Relaxed point defects in PaOI3 (C2/m)

Each is one defect in a periodic cell, named by the atoms that it adds and removes. Nearby atoms may have rearranged, and its site needn't be the most stable one. Unless it was free, the lattice is the bulk crystal's, which may come from another functional.

Zr in place of one Pa atom (I30O10Pa9Zr, charge -1), loosely relaxed in r2SCAN+rVV10:
50
Lattice="-5.0045 0 9.0584 -9.2441 10.2136 -0.041 -9.2441 -10.2136 -0.041" pbc="T T T"
I -6.455 -4.101 0.577
I -15.705 -2.013 0.611
I -6.446 0.003 0.571
I -15.71 2.017 0.609
I -6.452 4.105 0.579
I -9.703 -6.141 2.23
I -9.692 -2.042 2.212
I -18.806 -0.003 2.195
I -9.684 2.043 2.213
I -9.697 6.142 2.231
Pa -16.122 -4.018 2.912
Pa -6.877 -2.061 2.946
Pa -6.877 2.063 2.946
Pa -16.122 4.019 2.911
Zr -16.142 0.001 3.04
I -13.239 -4.067 3.2
I -3.988 -2.042 3.212
I -13.36 0 3.17
I -3.994 2.048 3.207
I -13.238 4.07 3.195
O -7.004 -4.094 3.777
O -16.265 -2.025 3.78
O -7.005 0.001 3.768
O -16.263 2.027 3.78
O -7.004 4.095 3.777
O -16.477 -4.085 5.181
O -7.227 -2.043 5.205
O -16.485 0.001 5.193
O -7.226 2.045 5.206
O -16.479 4.086 5.181
I -10.245 -4.074 5.781
I -19.508 -2.046 5.757
I -10.241 0.001 5.757
I -19.512 2.044 5.758
I -10.239 4.068 5.78
Pa -7.356 -4.097 6.033
Pa -16.612 -2.024 5.993
Pa -7.358 0.001 6.029
Pa -16.613 2.026 5.994
Pa -7.354 4.098 6.033
I -13.791 -6.131 6.756
I -13.796 -2.044 6.767
I -4.56 -0.001 6.779
I -13.791 2.045 6.765
I -13.79 6.131 6.756
I -17.036 -4.105 8.385
I -7.775 -2.033 8.409
I -17.051 -0.002 8.395
I -7.77 2.031 8.41
I -17.039 4.101 8.385

Zr in place of one Pa atom (I30O10Pa9Zr, charge +1), loosely relaxed in r2SCAN+rVV10:
50
Lattice="-5.0045 0 9.0584 -9.2441 10.2136 -0.041 -9.2441 -10.2136 -0.041" pbc="T T T"
I -6.29 -4.27 0.629
I -15.972 -1.885 0.648
I -6.218 -0.001 0.564
I -15.979 1.898 0.647
I -6.265 4.275 0.63
I -9.506 -2.011 2.049
I -9.493 2.026 2.046
I -9.706 -6.062 2.265
I -9.694 6.067 2.257
I -19.115 0.002 2.374
Pa -6.743 -2.081 2.915
Pa -6.734 2.08 2.914
Pa -16.174 -3.963 2.966
Zr -16.514 -0.001 3.041
Pa -16.184 3.968 2.968
I -13.158 -3.028 3.167
I -3.857 -2.21 3.196
I -13.338 0.009 3.231
I -3.855 2.199 3.196
I -13.163 3.039 3.164
O -6.85 0.003 3.725
O -6.931 -4.156 3.764
O -16.384 -1.987 3.797
O -16.38 1.987 3.804
O -6.924 4.161 3.764
O -7.176 -2.058 5.137
O -7.164 2.062 5.137
O -16.517 -4.048 5.184
O -16.699 -0.002 5.224
O -16.541 4.054 5.178
I -10.163 0.003 5.68
I -10.217 -4.008 5.761
I -10.209 4.01 5.752
I -19.606 -2.131 5.873
I -19.605 2.115 5.88
Pa -7.346 -4.09 6.017
Pa -7.281 0.001 5.959
Pa -7.335 4.09 6.014
Pa -16.725 -2.017 6.079
Pa -16.728 2.013 6.075
I -13.761 -5.976 6.614
I -13.767 5.964 6.601
I -4.483 -0.005 6.675
I -13.932 -1.964 6.891
I -13.937 1.961 6.89
I -17.038 -4.144 8.4
I -7.641 -2.031 8.368
I -7.635 2.028 8.366
I -17.042 4.136 8.399
I -17.202 -0.003 8.459

Zr in place of one Pa atom (I30O10Pa9Zr, atomic moments summing to 0.7 μB), loosely relaxed in r2SCAN+rVV10:
50
Lattice="-5.0045 0 9.0584 -9.2441 10.2136 -0.041 -9.2441 -10.2136 -0.041" pbc="T T T"
I -6.452 -4.111 0.586
I -15.719 -1.941 0.632
I -6.424 0.007 0.574
I -15.79 2 0.61
I -6.444 4.127 0.587
I -9.747 -6.121 2.234
I -9.686 -2.04 2.213
I -18.879 0.016 2.209
I -9.677 2.045 2.204
I -9.706 6.157 2.209
Pa -16.144 -4.019 2.929
Pa -6.868 -2.059 2.945
Pa -6.867 2.066 2.948
Pa -16.168 4.024 2.915
Zr -16.233 0.004 3.04
I -13.243 -3.987 3.207
I -3.99 -2.073 3.213
I -13.384 0.008 3.173
I -3.991 2.078 3.219
I -13.247 3.981 3.171
O -7.026 -4.103 3.776
O -16.332 -2.021 3.773
O -7.002 0 3.769
O -16.337 2.023 3.77
O -7.027 4.104 3.779
O -16.448 -4.079 5.192
O -7.178 -2.049 5.207
O -16.489 0.001 5.196
O -7.186 2.047 5.208
O -16.453 4.079 5.188
I -10.219 -0.01 5.748
I -10.209 -4.083 5.796
I -19.502 -2.046 5.763
I -19.504 2.055 5.778
I -10.23 4.066 5.763
Pa -7.324 -4.097 6.037
Pa -16.622 -2.028 6.005
Pa -7.321 -0.001 6.028
Pa -16.62 2.025 5.998
Pa -7.342 4.093 6.044
I -13.766 1.99 6.703
I -13.743 6.099 6.717
I -13.772 -6.119 6.758
I -13.799 -2.042 6.763
I -4.509 -0.003 6.776
I -17.05 -4.098 8.385
I -7.727 -2.048 8.407
I -17.05 0 8.397
I -7.753 2.025 8.412
I -16.984 4.08 8.386
